Relaxed structures: amorphous SiO2/HfO2 with an oxide layer of 50% In and 50% P

Each slab has the added oxide between SiO2 below and HfO2 above. Learned potentials melted, quenched and relaxed it. DFT then relaxed only its middle, for up to 12 steps.

A slab (Hf24In4O112P4Si24), relaxed in r2SCAN:
168
Lattice="10.5 0 0 0 10.5 0 0 0 30" pbc="T T F"
O 8.882 0.385 5.187
O 0.942 1.291 5.281
O 3.593 0.827 5.415
O 0.524 9.231 5.41
O 6.196 0.616 5.5
O 0.556 6.672 5.642
Si 10.387 0.167 5.767
O 2.601 3.229 5.923
Si 7.65 1.052 6.033
Si 2.325 1.642 6.024
O 7.774 2.646 5.98
O 9.667 4.363 6.139
O 2.803 8.039 6.146
O 5.389 7.23 6.329
Si 1.197 8.036 6.263
Si 4.857 0.524 6.398
O 7.023 5.058 6.403
O 4.294 5.002 6.734
Si 0.125 5.529 6.708
Si 8.195 3.984 6.759
Si 5.708 5.776 6.991
Si 4.173 8.086 7.007
Si 2.924 4.26 7.138
O 4.696 9.592 7.099
O 10.269 0.291 7.378
O 1.544 5.079 7.368
O 7.701 0.554 7.585
O 2.305 1.253 7.627
O 4.858 1.587 7.656
O 9.619 6.216 7.802
O 0.794 8.129 7.86
O 8.791 8.791 8.282
Si 8.999 10.402 8.288
O 8.339 3.732 8.356
Si 3.509 1.893 8.533
O 3.242 3.494 8.543
O 3.883 7.493 8.501
Si 9.894 7.629 8.538
O 5.988 5.991 8.579
Si 5.033 6.926 9.48
O 9.249 0.292 9.8
O 3.68 1.293 9.978
Si 8.47 3.533 9.964
O 5.932 8.149 10.036
O 9.955 7.506 10.214
O 10.047 3.073 10.268
O 7.591 2.207 10.398
O 4.178 6.039 10.515
O 8.092 4.743 10.939
Si 8.282 0.865 10.959
Si 2.958 0.915 11.336
O 7.161 10.271 11.336
O 1.51 1.587 11.42
Si 6.571 8.748 11.401
O 2.993 9.839 11.5
Si 0.095 2.332 11.59
Si 9.454 7.708 11.785
O 7.807 7.802 11.83
Si 3.535 6.068 11.978
O 9.474 1.229 12.06
O 2.514 4.831 12.246
O 2.883 7.486 12.361
O 5.313 8.739 12.41
O 3.947 1.559 12.476
Si 3.693 8.885 12.622
O 10.093 8.951 12.604
O 0.315 3.491 12.738
O 9.75 6.393 12.78
O 4.814 5.924 12.931
In 8.351 4.762 12.981
O 7.822 2.76 13.305
Si 1.65 4.13 13.43
O 4.897 3.434 13.684
P 3.942 2.25 13.846
O 2.507 2.822 14.062
O 3.536 9.497 14.059
Si 5.09 5.002 14.187
In 9.684 9.961 14.348
O 7.844 0.499 14.432
O 6.684 5.151 14.369
P 8.223 1.982 14.543
O 1.383 5.053 14.698
O 9.781 1.932 14.821
In 10.317 6.516 14.848
O 4.383 1.358 14.95
O 9.14 4.834 15.111
O 8.778 8.181 15.298
O 4.224 5.323 15.469
O 0.864 9.838 15.601
Hf 4.628 9.882 15.747
O 7.67 2.717 15.792
O 6.482 9.003 15.91
Hf 7.226 4.803 16.343
O 1.003 7.406 16.255
P 7.694 8.22 16.456
O 3.061 8.813 16.456
Hf 9.847 3.178 16.567
P 1.529 8.826 16.557
O 7.24 6.779 16.709
In 2.821 4.852 16.867
O 4.675 0.36 17.362
O 1.001 3.886 17.371
O 5.794 4.208 17.447
O 9.552 1.664 17.678
O 8.677 4.467 17.678
O 8.35 8.783 17.71
O 1.238 9.174 18.037
O 3.297 3.398 18.317
O 2.822 6.444 18.271
O 5.61 8.508 18.566
O 6.774 1.6 18.688
Hf 5.26 3.21 19.091
Hf 5.609 10.494 19.069
O 10.067 6.612 19.209
Hf 4.577 7.027 19.174
Hf 1.502 3.261 19.367
Hf 8.686 1.529 19.476
O 9.927 3.27 19.734
Hf 8.82 5.005 19.681
O 9.917 10.377 19.692
O 4.337 1.452 19.773
O 4.671 5.066 19.786
Hf 9.033 8.465 19.757
Hf 1.519 6.803 19.891
Hf 1.429 10.027 19.929
O 1.592 1.444 20.003
O 3.201 8.37 19.972
O 7.292 3.611 20.082
O 7.617 6.757 20.115
O 7.467 10.087 20.102
O 1.494 4.941 20.367
O 0.492 8.4 20.656
O 5.116 6.905 21.239
O 5.154 10.184 21.244
O 5.17 3.22 21.342
O 8.529 1.558 21.685
Hf 4.162 1.518 21.849
O 8.63 5.01 21.756
O 2.686 6.742 21.834
O 8.555 8.501 21.773
O 2.656 10.222 21.809
O 2.826 3.237 21.87
Hf 4.182 4.962 21.858
Hf 4.124 8.548 21.93
Hf 7.079 3.257 22.128
Hf 7.079 6.761 22.127
Hf 7.079 10.258 22.131
O 6.191 5.009 22.746
O 6.189 1.508 22.753
O 0.164 3.249 22.784
O 0.164 6.754 22.787
O 6.188 8.508 22.754
O 0.163 10.252 22.796
Hf 9.601 1.506 23.5
Hf 9.603 5.007 23.488
Hf 9.601 8.507 23.496
O 3.241 1.504 23.674
Hf 1.915 3.254 23.721
O 3.244 5.008 23.672
Hf 1.916 6.755 23.723
O 3.245 8.507 23.684
Hf 1.916 10.252 23.726
O 8.387 3.256 23.847
O 8.385 6.751 23.843
O 8.384 10.252 23.853
O 0.876 1.507 24.569
O 0.876 5.002 24.56
O 0.875 8.501 24.568

A slab (Hf24In4O112P4Si24), relaxed in r2SCAN:
168
Lattice="10.5 0 0 0 10.5 0 0 0 30" pbc="T T F"
O 8.595 2.858 5.346
O 0.786 3.398 5.522
O 10.207 0.818 5.61
O 5.875 2.416 5.667
O 2.65 5.409 5.684
O 3.262 2.797 5.82
Si 10.053 2.413 5.948
O 3.583 8.041 5.894
O 1.741 9.798 5.886
O 4.184 0.282 6.106
Si 7.246 3.088 6.247
Si 2.167 3.931 6.225
O 9.866 8.601 6.304
Si 4.482 1.883 6.351
Si 0.245 10.005 6.42
O 7.181 4.684 6.529
O 5.073 6.066 6.458
Si 3.532 6.531 6.498
O 7.477 7.368 6.495
Si 3.209 9.513 6.481
Si 6.567 6.095 7.032
Si 8.673 8.107 7.328
O 10.048 2.59 7.558
O 7.49 2.323 7.656
O 4.572 2.184 7.94
O 2.063 4.099 7.859
O 2.935 6.519 8.018
O 0.291 10.341 8.01
O 3.147 9.309 8.084
O 8.343 9.506 8.123
Si 8.811 2.454 8.578
O 8.938 7.068 8.597
O 6.499 6.269 8.653
Si 2.335 5.307 8.93
Si 9.527 10.202 9.02
O 5.194 0.148 9.442
Si 4.575 1.69 9.45
O 9.024 1.149 9.465
Si 3.634 10.053 9.455
O 8.767 3.649 9.607
O 3.045 1.085 9.735
Si 7.693 6.715 9.664
O 1.048 5.673 9.803
O 3.453 4.805 10.001
O 5.201 2.879 10.345
O 9.7 9.437 10.426
O 6.876 7.704 10.698
O 3.368 9.079 10.694
O 8.166 5.667 10.8
Si 4.532 4.217 11.064
Si 8.736 4.197 11.108
O 5.592 5.411 11.412
Si 0.635 5.798 11.367
O 0.055 7.273 11.598
O 10.204 4.489 11.716
O 8.113 0.565 11.869
Si 6.066 6.891 11.899
Si 9.24 9.916 11.888
O 7.913 3.222 12.128
Si 3.907 9.077 12.235
O 4.764 7.712 12.349
O 3.96 3.62 12.426
O 1.787 5.747 12.549
O 0.1 0.064 12.583
O 4.836 10.371 12.591
Si 7.907 1.789 12.905
O 8.781 8.775 12.902
O 1.123 2.299 13.046
O 7.011 6.831 13.234
In 1.14 7.81 13.214
O 2.664 9.077 13.24
In 2.367 3.939 13.516
P 0.247 1.234 13.637
O 6.604 1.448 13.789
O 9.276 1.761 13.856
Si 8.269 7.596 13.882
Si 5.325 0.442 14.036
O 9.502 6.607 14.143
O 5.772 9.511 14.812
O 0.75 0.633 14.923
O 4.191 1.192 14.864
O 1.791 4.475 15.344
O 1.079 7.656 15.334
O 7.908 8.405 15.284
In 0.111 5.479 15.367
In 2.583 0.615 15.936
P 6.557 8.834 15.976
O 9.313 4.016 16.081
O 3.17 8.997 16.074
P 1.901 8.285 16.5
O 5.987 7.557 16.563
O 7.016 3.248 17.002
O 6.752 9.904 17.037
P 8.201 4.207 17.088
O 7.801 5.693 17.101
O 1.113 9.447 17.188
O 2.131 1.973 17.381
O 2.039 7.085 17.463
O 8.681 3.869 18.549
Hf 6.641 6.66 18.48
O 7.78 8.26 18.833
O 5.315 1.238 18.926
O 5.255 8.171 18.945
O 7.814 1.082 18.957
O 10.437 1.118 18.972
Hf 1.404 2.609 19.024
O 0.65 4.655 19.041
O 5.773 4.755 18.998
Hf 6.762 2.791 19.077
O 10.4 8.048 19.056
Hf 6.586 9.938 19.128
Hf 0.992 9.867 19.215
Hf 1.326 6.573 19.323
O 2.35 0.745 19.844
O 2.324 8.486 19.895
O 3.115 3.18 20
O 3.08 6.113 20.142
O 8.136 6.141 20.082
Hf 9.443 4.543 20.42
Hf 9.124 1.131 20.529
Hf 4.106 1.319 20.488
Hf 4.433 4.674 20.5
Hf 4.132 7.998 20.53
Hf 9.009 8.026 20.477
O 8.067 2.956 20.702
O 7.926 9.839 20.738
O 0.145 2.825 20.943
O 5.082 9.918 20.872
O 5.454 2.885 20.97
O 0.075 6.361 21.002
O 5.422 6.444 21.041
O 10.467 9.87 20.977
O 4.17 1.13 22.634
O 9.421 1.136 22.628
O 4.167 4.634 22.631
O 9.415 4.636 22.629
O 4.169 8.134 22.634
O 9.418 8.127 22.631
O 1.446 1.129 22.83
O 6.698 1.13 22.82
O 1.444 4.63 22.834
O 6.694 4.63 22.822
O 1.446 8.124 22.832
O 6.696 8.131 22.822
Hf 0.332 2.879 23.115
Hf 5.58 2.879 23.112
Hf 0.33 6.377 23.121
Hf 5.58 6.38 23.111
Hf 0.333 9.877 23.115
Hf 5.58 9.881 23.116
Hf 2.917 1.128 24.219
Hf 8.167 1.13 24.211
Hf 2.918 4.628 24.22
Hf 8.164 4.629 24.213
Hf 2.917 8.127 24.221
Hf 8.165 8.129 24.213
O 1.769 2.878 24.646
O 4.21 2.879 24.585
O 7.017 2.88 24.639
O 9.458 2.882 24.584
O 4.213 6.38 24.588
O 7.018 6.38 24.637
O 9.459 6.379 24.593
O 1.769 9.876 24.644
O 4.211 9.882 24.591
O 7.019 9.88 24.639
O 9.459 9.883 24.581
O 1.771 6.377 24.652

A slab (Hf24In4O112P4Si24), relaxed in r2SCAN:
168
Lattice="10.5 0 0 0 10.5 0 0 0 30" pbc="T T F"
O 2.804 2.815 5.4
O 8.186 3.61 5.381
O 5.684 2.677 5.547
O 4.209 0.537 5.611
O 9.304 6.249 5.638
O 0.268 4.088 5.721
O 7.726 0.898 5.765
O 0.856 7.983 5.822
Si 4.201 2.12 5.973
O 6.186 9.282 6.043
Si 7.235 2.443 6.056
Si 9.264 4.665 6.054
O 3.549 8.567 6.131
O 8.827 8.846 6.064
Si 1.425 3.113 6.292
Si 9.853 7.605 6.374
Si 4.667 9.713 6.431
Si 7.643 9.903 6.457
O 0.707 1.694 6.685
Si 2.077 8.446 6.806
O 1.689 9.894 7.411
O 4.124 2.274 7.579
O 8.797 4.752 7.609
O 7.365 2.613 7.678
O 1.978 3.761 7.677
Si 0.971 0.713 7.968
O 2.145 7.383 8.039
O 10.065 7.369 8
O 4.688 10.034 8.02
O 7.71 10.076 8.067
Si 2.926 2.761 8.546
Si 7.881 3.848 8.596
O 10.11 0.345 8.731
O 1.993 1.491 8.976
Si 0.854 7.152 9.003
O 6.548 4.52 9.233
Si 8.665 10.403 9.322
Si 4.745 10.13 9.604
O 3.624 3.538 9.718
O 8.907 3.602 9.835
O 0.845 5.702 9.755
O 4.874 1.125 10.225
O 8.005 1.063 10.246
O 0.878 8.207 10.24
O 8.827 9.146 10.332
O 6.002 9.327 10.252
O 3.431 9.475 10.305
O 6.283 6.803 10.378
Si 6.258 5.234 10.666
Si 3.66 3.867 11.281
Si 1.009 5.309 11.324
Si 6.04 8.087 11.301
Si 8.791 3.942 11.415
O 4.844 4.948 11.382
O 2.152 4.262 11.612
O 7.46 4.807 11.667
Si 4.896 1.33 11.856
Si 7.933 1.285 11.861
O 10.094 4.771 11.948
Si 0.933 8.099 11.866
Si 3.563 9.249 11.924
Si 8.667 9.04 11.955
O 4.63 8.03 12.115
O 4.026 2.623 12.213
O 8.793 2.582 12.243
O 1.329 6.581 12.248
O 6.416 1.518 12.334
O 7.298 8.262 12.296
O 9.997 8.354 12.525
O 2.083 9.026 12.495
O 8.571 0.015 12.61
O 4.229 0.06 12.592
O 1.828 4.289 14.383
In 10.248 5.19 14.399
O 8.492 6.404 14.563
O 9.68 3.357 14.976
O 5.918 2.073 15.686
P 2.577 4.496 15.682
O 0.223 6.787 15.669
O 3.32 5.817 15.754
O 3.641 3.268 15.894
O 9.766 9.282 16.078
O 4.472 10.218 16.165
In 6.514 0.05 16.331
Hf 8.786 7.141 16.284
O 8.505 0.976 16.489
O 2.425 8.914 16.535
P 5.057 2.953 16.597
O 7.135 8.554 16.675
Hf 9.301 3.113 16.806
O 1.526 4.486 16.832
In 1.847 7 16.808
P 9.733 0.045 16.885
O 0.383 1.092 16.89
O 5.705 4.288 16.927
O 8.511 4.961 16.94
P 3.581 9.602 17.22
O 4.853 2.147 17.899
O 4.403 8.711 18.21
O 2.991 0.106 18.262
O 7.991 6.869 18.349
O 7.881 2.99 18.427
O 9.607 10.163 18.379
Hf 6.969 4.986 18.463
O 2.735 6.404 18.543
O 6.491 10.413 18.487
O 10.443 3.269 18.566
O 0.112 6.433 18.553
In 1.381 1.44 18.837
O 2.528 3.159 18.788
Hf 6.534 8.285 18.75
Hf 1.487 4.872 19.043
O 5.601 6.437 19.075
Hf 6.517 1.735 19.262
O 5.737 3.728 19.796
Hf 9.381 6.78 20.043
O 8.214 4.966 20.145
Hf 3.868 6.863 20.133
Hf 9.252 3.175 20.217
O 7.992 8.524 20.163
Hf 3.875 3.033 20.253
Hf 3.839 10.027 20.25
Hf 9.242 10.082 20.343
O 2.784 1.249 20.509
O 8.078 1.405 20.477
O 3.104 4.939 20.524
O 2.743 8.468 20.496
O 0.082 1.358 20.552
O 5.354 8.518 20.617
O 5.259 1.292 20.711
O 0.217 4.819 20.687
O 10.465 8.456 20.7
O 4.241 3.131 22.329
O 9.492 3.139 22.333
O 4.247 6.636 22.328
O 9.495 6.635 22.334
O 4.245 10.142 22.333
O 9.496 10.135 22.333
O 1.52 3.136 22.529
O 6.77 3.134 22.526
O 1.522 6.634 22.523
O 6.773 6.637 22.53
O 1.522 10.135 22.531
O 6.774 10.136 22.524
Hf 0.408 1.385 22.817
Hf 5.655 1.384 22.817
Hf 0.406 4.885 22.817
Hf 5.659 4.885 22.812
Hf 0.408 8.384 22.817
Hf 5.66 8.387 22.814
Hf 2.993 3.134 23.916
Hf 8.241 3.134 23.917
Hf 2.994 6.633 23.912
Hf 8.245 6.634 23.92
Hf 2.994 10.135 23.918
Hf 8.243 10.135 23.917
O 1.845 1.386 24.344
O 4.287 1.387 24.292
O 7.094 1.384 24.343
O 9.535 1.387 24.288
O 1.847 4.888 24.342
O 4.288 4.884 24.283
O 7.096 4.885 24.341
O 9.538 4.887 24.292
O 1.847 8.382 24.343
O 4.288 8.387 24.284
O 7.097 8.389 24.345
O 9.538 8.385 24.29

A slab (Hf24In4O112P4Si24), relaxed in r2SCAN:
168
Lattice="10.5 0 0 0 10.5 0 0 0 30" pbc="T T F"
O 7.322 1.73 5.382
O 6.641 9.567 5.462
O 9.236 10.458 5.491
O 7.495 7.1 5.648
O 0.609 8.67 5.607
O 7.77 4.581 5.7
Si 7.697 0.242 5.934
O 1.306 0.767 5.851
O 10.034 6.24 5.913
O 4.83 7.526 6.05
O 2.22 6.694 6.107
Si 0.179 10.134 6.145
Si 6.352 8.117 6.194
O 3.028 2.708 6.321
Si 7.357 3.101 6.289
Si 8.454 5.959 6.29
O 4.219 4.967 6.41
Si 0.727 7.261 6.408
Si 3.73 6.478 6.674
O 5.844 3.1 6.906
Si 1.938 1.7 7.023
Si 4.263 3.494 7.077
O 8.655 2.882 7.217
O 7.672 0.173 7.568
O 0.671 2.4 7.823
O 6.643 8.289 7.777
O 0.143 10.117 7.776
O 8.443 6.073 7.923
O 0.541 7.594 8.008
O 2.887 0.908 8.109
O 3.634 6.554 8.272
Si 9.725 2.888 8.405
Si 7.491 9.409 8.577
O 3.903 3.24 8.669
Si 0.024 8.908 8.856
O 10.012 4.357 9.039
O 8.892 8.828 9.15
Si 9.06 5.622 9.331
O 9.06 1.972 9.604
O 6.65 10.167 9.729
Si 4.212 6.414 9.77
O 5.129 5.047 9.99
Si 4.518 3.506 10.124
O 10.053 6.527 10.243
O 0.811 9.142 10.229
O 7.807 5.309 10.344
O 4.918 7.783 10.294
O 5.508 2.224 10.475
O 2.909 6.149 10.706
Si 6.081 0.711 10.801
Si 8.811 1.917 11.176
O 3.419 3.652 11.335
Si 4.573 8.711 11.624
O 5.034 10.302 11.607
O 7.455 1.094 11.702
Si 1.383 8.824 11.716
O 2.97 8.809 11.7
Si 2.655 5.011 11.825
Si 0.021 6.159 11.763
O 10.103 1.405 11.923
O 8.442 3.335 11.851
O 1.037 4.889 11.921
Si 7.979 4.885 11.897
O 0.765 7.453 12.312
O 9.144 5.791 12.561
O 0.866 9.898 12.785
O 6.68 4.775 12.881
O 5.277 8.037 12.878
Si 0.576 0.922 13.105
O 3.309 5.546 13.238
O 1.842 1.871 13.309
In 7.126 2.501 13.83
In 5.891 6.427 13.867
O 10.161 0.925 14.529
O 8.998 3.152 14.453
O 2.532 7.843 14.515
Si 2.909 6.234 14.702
O 6.731 0.898 15.12
O 2.484 10.243 15.129
In 2.597 1.813 15.167
P 9.815 2.224 15.352
O 1.717 5.464 15.353
O 4.361 6.264 15.461
O 6.88 7.002 15.498
O 0.687 2.823 15.732
P 2.204 8.865 15.66
O 0.721 8.691 16.017
P 6.902 0.108 16.436
O 8.228 9.822 16.442
O 5.764 9.576 16.55
O 9.045 1.899 16.595
O 3.867 2.032 16.619
Hf 5.558 7.586 16.777
O 3.134 8.507 16.843
In 0.687 4.663 16.902
O 9.392 5.441 17.177
Hf 9.93 9.347 17.468
O 6.825 1.033 17.683
O 2.482 4.09 17.834
O 6.84 7.092 18.233
O 1.21 9.87 18.368
Hf 3.609 2.353 18.526
O 10.349 3.286 18.509
Hf 8.413 2.1 18.613
O 4.372 7.241 18.642
O 9.643 7.773 18.551
O 4.07 0.284 18.848
O 9.484 0.377 18.8
O 4.789 4.009 18.76
O 7.655 3.955 18.818
Hf 8.413 5.9 18.789
Hf 3.006 8.966 19.022
O 1.876 7.011 19.144
Hf 3.178 5.483 19.152
O 1.74 1.931 19.542
P 0.703 3.107 19.779
O 6.784 9.198 20.004
Hf 0.462 0.162 20.237
Hf 5.66 0.297 20.23
O 7.075 1.881 20.168
O 1.491 4.336 20.16
Hf 5.832 7.448 20.194
Hf 6.097 3.831 20.281
Hf 0.282 7.526 20.291
O 6.89 5.733 20.433
O 9.605 5.924 20.496
O 4.538 2.214 20.575
O 10.111 2.292 20.614
O 1.774 9.172 20.625
O 4.365 9.023 20.682
O 4.296 5.641 20.756
O 9.708 9.187 20.785
O 0.354 0.409 22.37
O 5.603 0.409 22.36
O 0.353 3.907 22.367
O 5.601 3.912 22.36
O 0.355 7.413 22.366
O 5.603 7.408 22.358
O 3.076 0.412 22.552
O 8.329 0.41 22.56
O 3.072 3.91 22.552
O 8.327 3.911 22.559
O 3.077 7.41 22.559
O 8.325 7.413 22.554
Hf 4.192 2.162 22.839
Hf 4.189 5.659 22.841
Hf 9.44 5.663 22.845
Hf 4.192 9.162 22.839
Hf 9.444 2.161 22.851
Hf 9.444 9.16 22.85
Hf 6.856 0.408 23.946
Hf 1.606 3.908 23.949
Hf 6.853 3.91 23.946
Hf 6.853 7.409 23.945
Hf 1.61 0.409 23.951
Hf 1.606 7.41 23.95
O 0.311 2.161 24.327
O 5.56 2.163 24.313
O 0.308 5.664 24.318
O 5.556 5.661 24.317
O 0.314 9.159 24.325
O 5.56 9.161 24.314
O 2.755 2.16 24.368
O 8.001 2.16 24.372
O 2.75 5.656 24.37
O 7.998 5.662 24.369
O 2.756 9.163 24.369
O 8.002 9.158 24.373

A slab (Hf24In4O112P4Si24), relaxed in r2SCAN:
168
Lattice="10.5 0 0 0 10.5 0 0 0 30" pbc="T T F"
O 2.17 0.05 5.404
O 4.675 0.869 5.429
O 9.89 1.242 5.363
O 7.197 1.579 5.606
O 4.207 8.718 5.765
O 5.341 3.475 5.884
Si 3.661 10.243 6.034
Si 0.76 0.581 6.056
Si 5.706 1.906 6.149
O 4.379 6.017 6.143
O 2.787 3.875 6.245
Si 8.631 1.666 6.356
Si 4.265 4.461 6.598
Si 4.683 7.5 6.756
O 0.191 9.733 6.763
O 8.65 3.185 6.945
O 0.354 4.46 6.914
O 1.183 1.843 6.982
O 6.298 7.531 7.017
Si 1.56 3.396 7.193
O 8.454 5.859 7.32
Si 9.352 4.511 7.549
O 8.646 0.603 7.599
O 3.704 10.429 7.659
O 5.608 1.663 7.766
Si 7.62 7.162 7.904
O 8.622 8.437 7.901
Si 9.533 9.768 7.906
O 3.813 7.754 8.112
O 4.452 4.374 8.222
Si 4.726 0.668 8.689
O 2.054 3.38 8.738
O 9.582 4.357 9.145
O 6.965 6.54 9.252
O 5.836 10.078 9.304
O 10.184 10.073 9.331
Si 3.294 4.282 9.419
Si 3.56 7.449 9.678
O 3.271 5.849 9.903
O 4.003 1.187 9.996
O 2.16 8.152 10.134
O 1.529 1.016 10.539
O 0.264 6.356 10.499
Si 9.783 5.04 10.595
O 4.756 8.136 10.557
Si 0.256 0.067 10.743
Si 5.973 9.242 10.7
O 3.298 3.42 10.797
Si 7.155 6.556 10.861
Si 2.913 1.814 11.027
O 7.337 8.216 11
O 8.468 5.716 11.235
Si 1.012 7.649 11.162
O 10.196 3.735 11.476
O 0.184 9.074 11.525
O 9.674 0.94 11.633
O 5.997 5.965 11.786
O 6.375 10.216 11.934
Si 9.457 2.508 12.263
O 7.893 2.67 12.385
O 2.955 1.507 12.568
O 1.565 7.123 12.558
In 8.231 9.559 12.698
O 3.812 8.518 13.167
Hf 5.47 5.415 13.604
Si 2.812 7.311 13.565
O 10.277 2.504 13.669
O 5.204 3.435 13.675
O 3.552 5.89 13.71
In 6.731 1.866 13.842
O 8.147 8.022 13.999
O 5.139 0.594 14.175
O 8.4 0.409 14.307
In 3.62 2.271 14.317
O 7.39 5.025 14.565
O 5.721 7.223 14.632
Hf 4.671 9.333 14.773
O 2.223 7.911 14.967
O 0.051 9.609 15.043
P 0.256 2.786 15.114
O 1.757 2.796 15.13
Si 7.151 7.761 15.224
Si 9.392 0.139 15.615
O 10.37 7.008 15.649
O 7.249 2.744 15.673
O 10.18 4.08 15.654
Si 0.821 8.317 15.691
O 10.18 1.589 15.946
P 7.099 4.234 15.85
O 6.406 9.144 15.88
O 3.524 10.12 16.205
O 4.231 2.045 16.324
O 5.708 4.768 16.306
O 7.787 7.134 16.6
Hf 9.879 5.708 16.965
O 8.726 10.15 16.975
P 3.65 0.886 17.099
O 7.958 4.653 17.109
O 1.255 8.69 17.186
O 1.424 5.54 17.399
O 2.244 1.252 17.595
In 7.28 8.866 17.817
O 3.867 5.962 18.169
O 4.547 0.49 18.3
Hf 6.136 5.397 18.261
P 2.419 5.569 18.526
O 10.224 3.548 18.642
O 9.951 7.096 18.57
O 5.827 7.409 18.757
O 5.463 3.705 18.869
O 0.235 0.169 19.078
Hf 1.091 2.075 19.053
Hf 1.005 8.677 19.087
O 2.439 4.165 19.21
O 2.104 6.696 19.573
O 7.78 5.391 19.659
O 8.049 9.062 19.713
O 2.836 9.111 19.774
O 8.056 1.868 19.953
Hf 4.215 7.376 20.066
O 2.743 1.835 20.187
Hf 9.004 3.645 20.189
Hf 4.072 0.227 20.28
Hf 9.077 0.244 20.276
Hf 4.159 3.505 20.273
Hf 8.96 6.991 20.302
O 4.839 5.51 20.709
O 5.199 1.852 20.825
O 10.45 2.049 20.789
O 10.109 5.428 20.818
O 10.332 8.721 20.778
O 5.154 9.025 20.792
O 3.894 0.188 22.404
O 9.144 0.185 22.398
O 3.903 3.681 22.403
O 9.154 3.675 22.399
O 3.896 7.19 22.407
O 9.148 7.185 22.4
O 1.172 0.186 22.598
O 6.422 0.184 22.6
O 1.181 3.682 22.591
O 6.431 3.683 22.591
O 1.174 7.185 22.599
O 6.423 7.186 22.601
Hf 0.06 1.934 22.884
Hf 5.309 1.935 22.887
Hf 0.065 5.43 22.882
Hf 5.314 5.432 22.888
Hf 0.059 8.935 22.884
Hf 5.307 8.936 22.892
Hf 2.643 0.186 23.988
Hf 7.895 0.183 23.985
Hf 2.647 3.683 23.986
Hf 7.898 3.68 23.983
Hf 2.645 7.185 23.989
Hf 7.897 7.183 23.985
O 1.495 1.938 24.413
O 3.938 1.935 24.361
O 6.747 1.936 24.412
O 9.188 1.93 24.357
O 1.501 5.432 24.412
O 3.941 5.434 24.357
O 6.753 5.431 24.412
O 9.192 5.429 24.351
O 1.496 8.935 24.412
O 3.936 8.94 24.364
O 6.748 8.934 24.415
O 9.188 8.935 24.355
